Relaxed surfaces of LaPaO4 (Pbcm)

Miller indices refer to the conventional cell with roughly a = 5.7 Å, b = 8.0 Å, c = 8.2 Å. A slab's termination, or an adsorbate's site, needn't be the most stable one. Unless it was free, the lattice is the bulk crystal's, which may come from another functional.

A (102) slab (16 La, 64 O and 16 Pa atoms), relaxed in r2SCAN with the first 40 atoms held:
96
Lattice="7.9761 0 0 0 13.8672 0 0 0 28.9182" pbc="T T F"
O 5.982 1.193 12.174
O 5.982 8.126 12.174
O 3.277 2.184 12.328
O 0.711 9.117 12.328
Pa 0 0.329 12.806
Pa 3.988 0.329 12.806
La 5.596 3.743 12.845
La 1.608 3.849 12.768
Pa 0 7.263 12.806
Pa 3.988 7.263 12.806
La 6.368 10.676 12.845
La 2.38 10.782 12.768
O 7.265 5.408 13.285
O 4.699 12.341 13.285
O 1.994 6.399 13.439
O 1.994 13.332 13.439
O 0.302 2.25 13.938
O 3.686 9.184 13.938
O 4.699 6.247 14.431
O 7.265 13.18 14.431
O 3.277 3.766 14.488
O 0.711 10.699 14.488
O 4.29 0.829 14.98
O 7.674 7.762 14.98
O 5.982 3.614 15.479
O 5.982 10.547 15.479
O 0.711 4.605 15.633
O 3.277 11.538 15.633
Pa 0 2.75 16.112
Pa 3.988 2.75 16.112
La 2.38 6.27 16.073
Pa 0 9.683 16.112
Pa 3.988 9.683 16.112
La 1.608 13.203 16.073
La 6.368 6.164 16.151
La 5.596 13.097 16.151
O 7.265 0.895 16.59
O 4.699 7.829 16.59
O 1.994 1.886 16.744
O 1.994 8.82 16.744
O 4.304 10.433 8.32
O 1.811 5.457 8.374
O 4.29 0.34 8.534
O 0.162 2.668 8.631
O 1.781 13.025 8.612
O 6.031 5.338 8.906
O 3.831 7.166 9.221
O 6.497 12.932 9.24
O 4.31 3.065 9.316
O 7.735 9.868 9.258
Pa 4.116 12.231 9.262
La 2.357 1.515 9.422
Pa 0.144 4.701 9.433
Pa 3.902 5.106 9.373
La 6.307 1.55 9.552
La 1.69 8.499 9.705
La 5.487 8.918 9.658
Pa 0.335 11.987 9.676
O 2.114 10.939 10.272
O 1.962 3.985 10.466
O 0.423 6.72 10.658
O 0.49 0.662 10.795
O 5.169 10.878 10.821
O 3.399 13.494 10.864
O 7.154 3.627 11.049
O 3.282 8.579 11.369
O 4.261 5.341 11.616
O 7.934 12.082 11.86
O 0.043 11.798 17.059
O 3.716 4.671 17.302
O 4.694 1.433 17.549
O 0.823 6.385 17.869
O 7.486 9.35 18.123
O 4.577 10.386 18.054
O 2.807 13.002 18.097
O 7.554 3.293 18.26
O 6.014 6.027 18.452
O 5.862 12.941 18.647
La 6.286 1.513 19.214
Pa 7.641 11.893 19.242
La 2.489 1.094 19.261
La 1.669 8.463 19.367
Pa 4.074 4.906 19.545
Pa 7.832 5.312 19.486
La 5.619 8.497 19.497
O 3.666 6.947 19.602
O 0.241 0.144 19.66
O 4.145 2.847 19.697
O 1.479 10.948 19.679
Pa 3.86 11.648 19.656
O 1.945 4.674 20.012
O 7.814 7.344 20.287
O 6.195 10.855 20.307
O 3.686 9.672 20.385
O 6.165 4.556 20.544
O 3.672 13.446 20.599

A (102) slab (16 La, 64 O and 16 Pa atoms), relaxed in r2SCAN with the first 40 atoms held:
96
Lattice="7.9761 0 0 0 13.8672 0 0 0 28.8038" pbc="T T F"
O 5.982 3.614 12.117
O 5.982 10.547 12.117
O 0.711 4.605 12.271
O 3.277 11.538 12.271
Pa 0 2.75 12.749
Pa 3.988 2.75 12.749
La 2.38 6.27 12.71
Pa 0 9.683 12.749
Pa 3.988 9.683 12.749
La 1.608 13.203 12.71
La 6.368 6.164 12.788
La 5.596 13.097 12.788
O 7.265 0.895 13.228
O 4.699 7.829 13.228
O 1.994 1.886 13.382
O 1.994 8.82 13.382
O 3.686 4.671 13.881
O 0.302 11.605 13.881
O 4.699 1.734 14.373
O 0.711 6.187 14.431
O 7.265 8.668 14.373
O 3.277 13.12 14.431
O 7.674 3.249 14.923
O 4.29 10.183 14.923
O 5.982 6.034 15.422
O 5.982 12.968 15.422
O 0.711 0.092 15.576
O 3.277 7.026 15.576
La 2.38 1.757 16.016
La 1.608 8.691 16.016
La 6.368 1.651 16.093
Pa 0 5.171 16.055
Pa 3.988 5.171 16.055
La 5.596 8.585 16.093
Pa 0 12.104 16.055
Pa 3.988 12.104 16.055
O 4.699 3.316 16.533
O 7.265 10.249 16.533
O 1.994 4.307 16.687
O 1.994 11.241 16.687
O 1.172 1.644 8.194
O 2.816 8.578 8.194
O 3.808 5.273 8.553
O 0.18 12.207 8.553
O 5.945 1.035 8.776
O 6.019 7.969 8.776
O 7.599 5.262 9.115
O 4.365 12.196 9.115
Pa 0.067 0.398 9.295
O 3.687 2.395 9.255
Pa 3.921 7.332 9.295
O 0.301 9.329 9.255
Pa 4.028 0.396 9.409
La 1.731 3.842 9.436
Pa 7.936 7.33 9.409
La 2.257 10.776 9.436
La 5.417 4.08 9.629
La 6.547 11.013 9.629
O 1.918 6.607 10.206
O 2.07 13.541 10.206
O 0.311 2.225 10.647
O 3.677 9.158 10.647
O 5.103 6.186 10.781
O 6.861 13.119 10.781
O 3.246 3.975 11.283
O 0.742 10.908 11.283
O 4.292 0.772 11.598
O 7.672 7.706 11.598
O 3.684 0.215 17.205
O 0.304 7.148 17.205
O 7.234 3.946 17.521
O 4.73 10.879 17.521
O 1.115 1.735 18.023
O 2.873 8.669 18.023
O 4.299 5.696 18.157
O 7.665 12.629 18.157
O 5.907 1.314 18.598
O 6.058 8.247 18.598
La 1.429 3.841 19.175
La 2.559 10.775 19.175
Pa 3.948 0.591 19.395
La 5.719 4.078 19.368
Pa 0.04 7.524 19.395
La 6.245 11.012 19.368
Pa 7.909 0.589 19.509
O 7.675 5.525 19.549
Pa 4.055 7.522 19.509
O 4.289 12.459 19.549
O 3.611 2.658 19.689
O 0.377 9.592 19.689
O 1.957 6.886 20.027
O 2.031 13.819 20.027
O 7.796 2.647 20.251
O 4.168 9.581 20.251
O 5.16 6.276 20.61
O 6.804 13.21 20.61

A (120) slab (16 La, 64 O and 16 Pa atoms), relaxed in r2SCAN with the first 38 atoms held:
96
Lattice="8.194 0 0 0 13.7396 0 0 0 28.653" pbc="T T F"
O 4.807 11.803 12.249
O 7.484 11.803 12.249
La 2.048 3.637 12.427
La 2.048 10.4 12.351
O 2.048 12.771 12.437
Pa 0 6.794 12.703
Pa 4.097 6.794 12.703
Pa 0 13.664 12.703
Pa 4.097 13.664 12.703
O 6.145 0.817 12.968
La 6.145 9.952 12.979
La 6.145 3.189 13.055
O 0.71 1.786 13.157
O 3.387 1.786 13.157
O 2.048 7.336 13.46
O 0 4.765 13.705
O 4.097 4.765 13.705
O 4.807 7.83 14.315
O 7.484 7.83 14.315
O 0.71 10.313 14.338
O 3.387 10.313 14.338
O 0 13.378 14.948
O 4.097 13.378 14.948
O 6.145 10.807 15.193
O 4.807 2.618 15.496
O 7.484 2.618 15.496
La 2.048 1.215 15.598
O 2.048 3.586 15.685
La 2.048 8.191 15.674
Pa 0 4.479 15.95
Pa 4.097 4.479 15.95
Pa 0 11.349 15.95
Pa 4.097 11.349 15.95
La 6.145 0.767 16.226
O 6.145 5.372 16.216
La 6.145 7.743 16.302
O 0.71 6.34 16.404
O 3.387 6.34 16.404
O 2.312 1.086 8.5
O 5.176 7.759 8.539
O 3.978 4.29 8.566
O 8.026 4.251 8.652
O 2.069 8.068 8.788
O 6.104 1.865 8.886
O 8.096 11.139 8.891
O 4.197 11.207 8.94
La 1.843 5.676 9.221
Pa 3.945 2.328 9.396
Pa 8.139 2.328 9.428
La 2.181 12.694 9.381
Pa 3.994 9.013 9.531
Pa 0.08 9.122 9.53
La 5.845 5.592 9.562
O 7.854 7.102 9.636
La 6.123 12.101 9.892
O 2.048 10.24 10.11
O 1.948 3.15 10.155
O 6.193 9.795 10.261
O 0.079 0.25 10.398
O 4.047 0.208 10.447
O 3.832 6.522 10.583
O 4.619 3.327 11.089
O 7.522 3.163 11.174
O 1.333 5.703 11.475
O 0.15 8.876 11.723
O 4.049 8.897 11.774
O 6.14 6.196 12.012
O 2.043 11.947 16.641
O 8.146 9.246 16.879
O 4.247 9.267 16.93
O 5.43 12.44 17.178
O 3.425 1.241 17.479
O 0.522 1.076 17.564
O 7.929 11.62 18.07
O 8.144 4.195 18.206
O 4.176 4.154 18.255
O 2.096 8.348 18.392
O 6.045 1.253 18.498
O 6.145 7.903 18.543
La 2.026 6.042 18.761
O 3.757 11.041 19.017
Pa 4.177 9.021 19.123
Pa 8.091 9.13 19.122
La 1.748 12.551 19.091
Pa 4.042 2.076 19.225
Pa 8.042 2.076 19.257
La 6.278 5.449 19.272
La 5.94 12.467 19.432
O 0.1 6.936 19.713
O 2.007 2.538 19.767
O 3.999 7.004 19.762
O 6.166 10.075 19.865
O 3.929 0.153 20.001
O 8.075 0.113 20.087
O 1.079 10.384 20.114
O 6.409 3.317 20.153

A (101) slab (12 La, 48 O and 12 Pa atoms), relaxed in r2SCAN with the first 34 atoms held:
72
Lattice="7.9761 0 0 0 9.9212 0 0 0 30.9291" pbc="T T F"
O 0.711 0.877 12.44
O 3.686 9.186 12.427
O 1.994 6.394 12.884
La 1.608 3.766 13.1
O 7.265 5.408 13.069
O 3.277 2.049 13.24
La 5.596 3.692 13.209
O 5.982 1.063 13.425
O 4.699 6.581 13.869
O 7.674 8.192 13.882
Pa 0 0.46 14.31
Pa 3.988 0.46 14.31
O 0.302 2.648 14.737
O 3.277 4.26 14.75
O 1.994 9.777 15.194
La 2.38 7.149 15.41
O 4.699 8.792 15.379
La 6.368 7.075 15.519
O 0.711 5.433 15.55
O 5.982 4.447 15.735
O 7.265 0.043 16.179
O 4.29 1.655 16.192
Pa 0 3.844 16.619
Pa 3.988 3.844 16.619
O 3.686 6.032 17.047
O 0.711 7.644 17.06
O 1.994 3.24 17.504
La 1.608 0.612 17.72
O 7.265 2.254 17.689
La 5.596 0.538 17.829
O 3.277 8.817 17.86
O 5.982 7.831 18.045
O 4.699 3.427 18.489
O 7.674 5.039 18.502
O 0.905 4.242 7.982
O 5.984 3.475 8.639
La 1.833 6.232 8.67
O 3.632 5.008 8.816
O 0.062 1.194 9.531
Pa 7.957 3.31 9.521
Pa 4.264 3.354 9.827
O 4.372 1.213 9.988
O 2.973 7.598 10.235
O 0.451 5.439 10.361
O 2.107 2.894 10.511
La 2.219 0.315 10.735
O 0.412 8.579 10.77
La 6.4 0.313 10.969
O 6.428 2.895 11.153
O 5.936 7.709 11.344
O 4.181 4.668 11.666
Pa 3.979 6.981 11.968
Pa 7.945 6.975 11.956
Pa 7.967 7.244 18.961
Pa 3.957 7.25 18.973
O 0.193 9.557 19.263
O 1.948 6.516 19.586
O 2.439 1.409 19.777
La 2.412 3.99 19.96
La 6.207 3.988 20.194
O 4.4 5.646 20.159
O 6.095 1.41 20.418
O 4.439 8.786 20.568
O 6.961 6.626 20.694
O 0.384 3.091 20.941
Pa 0.276 0.95 21.102
Pa 3.969 0.994 21.408
O 4.05 3.11 21.398
O 7.62 9.217 22.113
O 1.996 0.828 22.29
La 5.821 7.993 22.259
O 4.893 0.061 22.947

A (112) slab (16 La, 64 O and 16 Pa atoms), relaxed in r2SCAN with the first 42 atoms held:
96
Lattice="9.7421 0 0 -3.3185 12.2897 0 0 0 29.3278" pbc="T T F"
O 4.927 1.742 12.347
O 7.284 3.824 12.281
O 7.548 0.543 12.467
O 1.018 6.688 12.467
Pa 0.053 0.343 12.646
Pa 3.265 6.488 12.646
O 2.301 0.143 12.825
O 5.512 6.288 12.825
O 1.604 11.235 12.944
O -0.753 9.152 13.011
La 2.938 2.687 13.297
O 6.037 10.77 13.36
O 3.524 8.521 13.576
La 6.782 8.502 13.593
O 0.493 3.991 13.927
O -1.608 6.036 14.003
Pa 6.53 4.782 14.173
Pa 0 10.926 14.173
O 4.927 3.527 14.343
O 2.826 5.572 14.418
O -0.205 1.042 14.769
La 6.279 1.061 14.752
La 0.38 6.876 15.048
O 3.705 11.083 14.985
O 4.072 0.411 15.334
O -1.604 10.618 15.401
O 7.548 3.275 15.52
O 1.018 9.42 15.52
Pa 0.053 3.075 15.699
Pa 3.265 9.22 15.699
O 2.301 2.875 15.878
O 5.512 9.02 15.878
O -1.608 7.821 15.998
O 5.777 5.739 16.065
O 2.826 7.357 16.414
La 6.15 11.564 16.351
O 0.312 5.108 16.629
La 3.57 5.089 16.646
O 7.023 0.578 16.98
O 4.922 2.623 17.056
Pa 3.319 1.368 17.226
Pa 6.53 7.513 17.226
O 2.912 10.139 7.527
O 7.969 1.211 8.039
O 6.051 11.171 7.97
Pa 3.885 11.723 8.181
O 5.866 8.046 8.771
O 3.779 5.7 8.918
La 3.112 8.148 8.921
La 0.408 1.598 9.203
O 1.207 3.816 9.408
O 1.05 7.334 9.438
Pa 3.281 3.834 9.534
Pa 6.617 9.878 9.541
O 2.929 1.676 9.582
O -0.91 9.949 9.834
O 5.861 0.243 9.918
O 4.423 10.292 9.855
O 5.394 3.716 10.007
O 8.411 2.566 10.329
La 6.103 6.348 10.317
O -2.918 11.931 10.572
O -1.317 6.429 10.745
La 0.377 11.889 10.692
O 1.637 9.55 10.848
O 3.909 7.546 11.02
Pa 0.005 8.157 10.955
Pa 6.539 2.123 11.069
O 6.69 8.63 11.261
La -0.161 4.458 11.622
O 2.946 4.433 11.662
O 0.791 2.145 11.917
La 3.583 10.376 12.102
O -0.438 2.125 17.421
O 1.693 0.071 17.543
La -0.429 9.944 17.616
O 3.021 9.961 17.681
La 6.947 3.27 18.09
O -2.386 9.23 18.21
O 7.706 5.85 18.334
O 1.065 12.087 18.331
O 4.815 7.263 18.397
O 0.521 7.8 18.613
O 5.489 11.771 18.732
Pa 0.008 5.751 18.787
Pa 3.324 11.902 18.825
O 2.427 2.432 19.014
O 2.198 5.577 19.216
La 2.939 8.253 19.2
O 4.787 4.186 19.267
O -0.442 3.92 19.423
La 0.058 1.433 19.485
O 7.327 1.616 19.631
O 3.105 10.351 20.208
Pa 3.202 3.904 20.354
O 1.873 3.458 21.586

A (001) slab (8 La, 32 O and 8 Pa atoms), relaxed in r2SCAN with the first 20 atoms held:
48
Lattice="5.5937 0 0 0 7.9761 0 0 0 32.0279" pbc="T T F"
O 3.814 0.711 13.256
O 1.779 4.699 13.256
Pa 0 0 13.965
O 1.071 1.994 13.965
Pa 0 3.988 13.965
O 4.523 5.982 13.965
O 3.814 3.277 14.675
O 1.779 7.265 14.675
O 4.713 0.302 16.014
La 2.731 1.608 16.014
O 0.881 4.29 16.014
La 2.863 5.596 16.014
O 3.814 3.277 17.353
O 1.779 7.265 17.353
Pa 0 0 18.062
O 1.071 1.994 18.062
Pa 0 3.988 18.062
O 4.523 5.982 18.062
O 3.814 0.711 18.772
O 1.779 4.699 18.772
O 0.739 4.46 7.958
La 2.691 5.382 8.263
O 1.481 7.416 8.755
O 3.814 3.435 9.081
Pa 0.002 0.131 9.89
Pa 5.547 4.079 9.879
O 4.474 6.132 9.859
O 0.885 2.088 10.379
O 1.812 4.954 10.433
O 3.824 0.659 10.656
La 2.735 2.403 11.925
O 4.571 3.935 11.948
O 0.837 7.585 11.889
La 2.947 6.376 12.008
La 2.647 2.388 20.02
O 4.757 3.597 20.139
La 2.859 6.391 20.103
O 1.023 7.923 20.08
O 1.77 4.647 21.372
O 3.782 0.966 21.595
O 4.709 6.076 21.649
Pa 0.047 0.091 22.149
Pa 5.592 4.119 22.138
O 1.119 2.143 22.169
O 1.78 7.423 22.947
O 4.112 3.428 23.273
La 2.902 1.394 23.765
O 4.855 0.472 24.07

A (102) slab (24 La, 96 O and 24 Pa atoms), relaxed in r2SCAN with the first 44 atoms held:
144
Lattice="7.9761 0 0 0 13.8672 0 0 0 35.5287" pbc="T T F"
O 4.29 0.829 14.98
O 7.674 7.762 14.98
O 5.982 3.614 15.479
O 5.982 10.547 15.479
O 0.711 4.605 15.633
O 3.277 11.538 15.633
Pa 0 2.75 16.112
Pa 3.988 2.75 16.112
La 2.38 6.27 16.073
Pa 0 9.683 16.112
Pa 3.988 9.683 16.112
La 1.608 13.203 16.073
La 6.368 6.164 16.151
La 5.596 13.097 16.151
O 7.265 0.895 16.59
O 4.699 7.829 16.59
O 1.994 1.886 16.744
O 1.994 8.82 16.744
O 3.686 4.671 17.244
O 0.302 11.605 17.244
O 4.699 1.734 17.736
O 7.265 8.668 17.736
O 0.711 6.187 17.793
O 3.277 13.12 17.793
O 7.674 3.249 18.285
O 4.29 10.183 18.285
O 5.982 6.034 18.784
O 5.982 12.968 18.784
O 0.711 0.092 18.938
O 3.277 7.026 18.938
La 2.38 1.757 19.378
Pa 0 5.171 19.417
Pa 3.988 5.171 19.417
La 1.608 8.691 19.378
Pa 0 12.104 19.417
Pa 3.988 12.104 19.417
La 6.368 1.651 19.456
La 5.596 8.585 19.456
O 4.699 3.316 19.896
O 7.265 10.249 19.896
O 1.994 4.307 20.05
O 1.994 11.241 20.05
O 3.686 0.158 20.549
O 0.302 7.092 20.549
O 7.794 3.061 8.843
O 5.931 5.893 8.843
O 2.079 5.957 8.778
O 7.853 9.842 8.824
O 3.821 9.966 8.828
O 6.47 13.102 8.934
O 1.878 12.917 8.993
O 3.854 3.103 9.07
La 1.887 8.479 9.479
Pa 3.84 5.122 9.634
La 5.912 8.554 9.56
Pa 7.745 4.973 9.7
Pa 7.888 11.847 9.669
Pa 3.717 11.866 9.708
La 1.965 1.71 9.764
La 5.971 1.67 9.777
O 3.99 0.172 10.343
O 3.929 7.24 10.261
O 7.912 7.207 10.39
O 1.829 10.795 10.395
O 5.843 10.836 10.391
O 6.017 3.977 10.63
O 1.552 4.081 10.568
O 0.041 0.782 10.857
O 2.036 8.307 11.848
O 3.792 11.872 11.836
O 3.81 5.152 11.857
O 7.825 12.085 11.89
O 2.669 1.901 12.034
O 5.789 8.178 11.972
O 5.691 1.567 12.225
O 7.658 5.365 12.379
Pa 3.864 7.3 12.65
Pa 3.907 0.301 12.713
Pa 7.962 7.457 12.688
O 7.868 9.452 12.833
La 5.858 10.727 12.805
La 1.917 10.79 12.816
Pa 7.726 0.24 12.891
La 1.697 3.996 12.924
La 5.648 3.971 12.986
O 5.569 13.008 13.338
O 1.965 13.403 13.391
O 2.059 6.473 13.691
O 3.835 9.22 13.825
O 0.132 2.299 13.866
O 5.184 6.245 14.021
O 3.486 3.725 14.38
O 7.614 13.283 14.69
O 0.927 10.886 14.836
O 7.05 3.968 20.693
O 0.362 1.571 20.838
O 4.49 11.129 21.149
O 2.793 8.609 21.508
O 4.141 5.635 21.704
O 7.844 12.555 21.663
O 5.917 8.381 21.837
O 6.011 1.451 22.138
O 2.407 1.846 22.191
La 2.329 10.883 22.543
Pa 0.25 0.747 22.638
La 6.28 10.859 22.605
La 2.119 4.127 22.723
La 6.059 4.064 22.713
O 0.108 5.402 22.696
Pa 4.069 0.686 22.816
Pa 0.015 7.398 22.841
Pa 4.113 7.555 22.879
O 0.319 9.49 23.149
O 2.286 13.287 23.304
O 5.307 12.954 23.495
O 0.151 2.769 23.639
O 2.187 6.676 23.557
O 4.184 2.983 23.693
O 5.94 6.547 23.681
O 4.166 9.703 23.672
O 7.935 0.205 24.672
O 1.959 10.878 24.899
O 6.424 10.773 24.961
O 2.133 4.018 25.138
O 6.147 4.059 25.134
O 0.064 7.648 25.139
O 3.986 0.815 25.186
O 4.047 7.614 25.267
Pa 4.259 2.988 25.821
Pa 0.232 9.882 25.828
La 6.011 13.144 25.765
La 2.005 13.184 25.752
Pa 0.088 3.007 25.86
Pa 4.136 9.732 25.894
La 2.064 6.301 25.968
La 6.089 6.375 26.05
O 6.099 1.937 26.535
O 4.123 11.751 26.459
O 1.506 1.752 26.594
O 4.155 4.889 26.701
O 0.124 5.012 26.705
O 2.045 8.961 26.686
O 0.182 11.793 26.685
O 5.897 8.897 26.75

A (102) slab (24 La, 96 O and 24 Pa atoms), relaxed in r2SCAN with the first 44 atoms held:
144
Lattice="7.9761 0 0 0 13.8672 0 0 0 35.4143" pbc="T T F"
O 7.674 3.249 14.923
O 4.29 10.183 14.923
O 5.982 6.034 15.422
O 5.982 12.968 15.422
O 0.711 0.092 15.576
O 3.277 7.026 15.576
La 2.38 1.757 16.016
La 1.608 8.691 16.016
La 6.368 1.651 16.093
Pa 0 5.171 16.055
Pa 3.988 5.171 16.055
La 5.596 8.585 16.093
Pa 0 12.104 16.055
Pa 3.988 12.104 16.055
O 4.699 3.316 16.533
O 7.265 10.249 16.533
O 1.994 4.307 16.687
O 1.994 11.241 16.687
O 3.686 0.158 17.187
O 0.302 7.092 17.187
O 0.711 1.674 17.736
O 7.265 4.155 17.679
O 3.277 8.608 17.736
O 4.699 11.088 17.679
O 4.29 5.67 18.228
O 7.674 12.604 18.228
O 5.982 1.522 18.727
O 5.982 8.455 18.727
O 3.277 2.513 18.881
O 0.711 9.446 18.881
La 1.608 4.178 19.321
La 2.38 11.111 19.321
Pa 0 0.658 19.36
Pa 3.988 0.658 19.36
La 5.596 4.072 19.399
Pa 0 7.592 19.36
Pa 3.988 7.592 19.36
La 6.368 11.005 19.399
O 7.265 5.737 19.838
O 4.699 12.67 19.838
O 1.994 6.728 19.992
O 1.994 13.661 19.992
O 0.302 2.579 20.492
O 3.686 9.513 20.492
O 1.342 1.678 8.615
O 2.646 8.612 8.615
O 7.863 5.433 8.829
O 4.101 12.366 8.829
O 6.018 1.438 8.879
O 3.957 5.448 8.909
O 5.947 8.371 8.879
O 0.031 12.382 8.909
La 1.912 4.109 9.459
La 5.892 4.061 9.537
La 2.076 11.042 9.459
La 6.073 10.994 9.537
Pa 0.006 0.577 9.638
Pa 3.982 7.51 9.638
Pa 4.165 0.437 9.694
Pa 7.799 7.37 9.694
O 3.884 2.596 10.148
O 0.104 9.529 10.148
O 1.873 6.609 10.322
O 2.115 13.542 10.322
O 5.987 6.361 10.501
O 5.977 13.295 10.501
O 7.903 2.855 10.556
O 4.061 9.788 10.556
O 2.358 4.096 11.707
O 1.63 11.03 11.707
O 4.036 0.672 11.901
O 5.694 3.811 11.902
O 7.929 7.605 11.901
O 6.27 10.745 11.902
O 7.921 0.664 12.07
O 4.044 7.597 12.07
Pa 3.882 2.85 12.528
Pa 0.106 9.783 12.528
Pa 7.796 2.829 12.714
Pa 4.168 9.762 12.714
O 7.966 4.855 12.791
La 2.01 6.323 12.767
O 3.998 11.788 12.791
La 1.978 13.256 12.767
La 6.079 6.347 12.894
La 5.885 13.281 12.894
O 2.075 2.07 13.525
O 1.913 9.004 13.525
O 5.799 1.777 13.709
O 6.165 8.711 13.709
O 3.829 4.681 13.89
O 0.16 11.615 13.89
O 0.686 6.577 14.71
O 3.302 13.511 14.71
O 4.674 6.185 20.704
O 7.29 13.119 20.704
O 4.148 1.147 21.524
O 7.817 8.081 21.524
O 2.177 4.052 21.706
O 1.811 10.985 21.706
O 5.901 3.759 21.89
O 6.063 10.692 21.89
La 2.091 6.415 22.521
La 1.897 13.349 22.521
O 0.01 0.974 22.623
La 5.998 6.44 22.647
O 3.978 7.908 22.623
La 5.966 13.373 22.647
Pa 0.18 3 22.701
Pa 3.808 9.934 22.701
Pa 4.094 2.979 22.886
Pa 7.87 9.913 22.886
O 0.056 5.165 23.345
O 3.933 12.099 23.345
O 2.282 2.017 23.512
O 3.941 5.157 23.513
O 1.706 8.951 23.512
O 0.047 12.091 23.513
O 5.618 1.733 23.708
O 6.346 8.666 23.708
O 0.073 2.974 24.859
O 1.999 6.401 24.914
O 3.915 9.908 24.859
O 1.989 13.335 24.914
O 5.861 6.154 25.092
O 6.103 13.087 25.092
O 4.092 3.233 25.267
O 7.872 10.166 25.267
Pa 3.811 5.392 25.721
Pa 0.177 12.326 25.721
Pa 7.97 5.252 25.777
Pa 3.994 12.186 25.777
La 2.084 1.768 25.877
La 1.904 8.701 25.877
La 6.064 1.72 25.955
La 5.9 8.654 25.955
O 4.019 0.38 26.506
O 1.958 4.391 26.536
O 7.945 7.314 26.506
O 2.03 11.325 26.536
O 0.113 0.396 26.585
O 3.875 7.33 26.585
O 6.634 4.151 26.8
O 5.33 11.084 26.8

A (120) slab (24 La, 96 O and 24 Pa atoms), relaxed in r2SCAN with the first 44 atoms held:
144
Lattice="8.194 0 0 0 13.7396 0 0 0 35.1475" pbc="T T F"
O 0 13.378 14.948
O 4.097 13.378 14.948
O 6.145 10.807 15.193
O 4.807 2.618 15.496
O 7.484 2.618 15.496
La 2.048 1.215 15.598
O 2.048 3.586 15.685
La 2.048 8.191 15.674
Pa 0 4.479 15.95
Pa 4.097 4.479 15.95
Pa 0 11.349 15.95
Pa 4.097 11.349 15.95
La 6.145 0.767 16.226
O 6.145 5.372 16.216
La 6.145 7.743 16.302
O 0.71 6.34 16.404
O 3.387 6.34 16.404
O 2.048 11.891 16.708
O 0 9.319 16.952
O 4.097 9.319 16.952
O 0.71 1.128 17.586
O 3.387 1.128 17.586
O 4.807 12.385 17.562
O 7.484 12.385 17.562
O 0 4.193 18.195
O 4.097 4.193 18.195
O 6.145 1.622 18.44
O 4.807 7.172 18.743
O 7.484 7.172 18.743
La 2.048 5.769 18.845
O 2.048 8.141 18.932
La 2.048 12.746 18.921
Pa 0 2.164 19.197
Pa 4.097 2.164 19.197
Pa 0 9.034 19.197
Pa 4.097 9.034 19.197
La 6.145 5.321 19.473
O 6.145 9.926 19.463
La 6.145 12.298 19.55
O 0.71 10.895 19.651
O 3.387 10.895 19.651
O 2.048 2.706 19.955
O 0 0.134 20.199
O 4.097 0.134 20.199
O 2.702 7.824 8.525
O 1.204 0.94 8.733
O 7.898 11.079 8.842
O 4.242 4.134 8.922
O 6.092 8.021 8.851
O 3.903 11.041 8.922
O 6.091 1.284 9.02
O 8.173 4.106 9.026
La 2.119 5.484 9.481
Pa 4.024 8.951 9.513
La 1.787 12.37 9.505
La 5.884 12.379 9.585
Pa 8.098 2.106 9.739
La 6.205 5.572 9.657
Pa 7.852 9.115 9.67
Pa 4.301 2.276 9.871
O 0.097 6.882 10.229
O 1.682 9.877 10.178
O 3.907 0.138 10.314
O 2.202 3.054 10.379
O 4.102 6.639 10.44
O 6.002 10.066 10.4
O 7.916 13.518 10.63
O 6.113 3.311 10.707
O 3.955 8.899 11.74
O 2.007 5.587 11.825
O 2.141 12.463 11.843
O 7.925 8.886 11.865
O 5.53 12.366 11.919
O 0.009 2.084 12.034
O 4.15 2.084 12.104
O 6.196 6.131 12.064
Pa 0.051 6.779 12.614
Pa 3.991 6.79 12.603
La 1.881 10.178 12.57
La 2.048 3.36 12.676
Pa 3.967 13.534 12.683
Pa 8.089 13.562 12.747
La 5.922 10.101 12.861
La 6.173 3.108 13.085
O 7.972 11.505 13.066
O 2.07 0.866 13.334
O 6.171 0.747 13.411
O 2 7.7 13.36
O 0.028 4.731 13.678
O 4.071 4.777 13.672
O 3.853 11.103 13.78
O 4.708 7.858 14.232
O 7.556 7.667 14.334
O 1.461 10.241 14.877
O 5.558 3.271 20.271
O 3.459 5.846 20.813
O 0.611 5.654 20.916
O 7.95 2.41 21.368
O 8.168 8.735 21.475
O 4.125 8.782 21.47
O 2.074 12.766 21.736
O 6.097 5.813 21.787
O 6.167 12.647 21.813
O 3.875 2.008 22.081
La 2.076 10.405 22.062
La 1.825 3.412 22.287
Pa 3.992 13.691 22.401
Pa 4.147 6.733 22.533
Pa 8.088 6.723 22.545
La 6.145 10.152 22.472
Pa 8.064 13.718 22.464
La 5.978 3.335 22.578
O 0.053 11.429 23.044
O 2.099 7.381 23.084
O 4.106 11.429 23.114
O 1.433 1.146 23.229
O 6.238 1.05 23.304
O 3.828 4.627 23.282
O 6.104 7.926 23.322
O 8.052 4.614 23.408
O 2.016 10.201 24.441
O 3.819 13.734 24.518
O 1.905 3.447 24.747
O 0.005 6.873 24.708
O 6.299 10.458 24.768
O 8.004 13.375 24.833
O 4.194 6.631 24.919
O 5.779 3.636 24.97
Pa 0.204 11.236 25.276
Pa 4.001 11.407 25.408
Pa 3.755 4.398 25.477
La 2.108 7.941 25.49
La 1.787 1.134 25.563
La 5.884 1.143 25.642
Pa 8.121 4.561 25.634
La 6.216 8.028 25.667
O 4.076 9.406 26.122
O 1.994 12.228 26.128
O 8 2.472 26.226
O 0.145 9.379 26.225
O 3.801 2.433 26.306
O 1.995 5.491 26.296
O 5.301 12.573 26.415
O 6.799 5.688 26.622
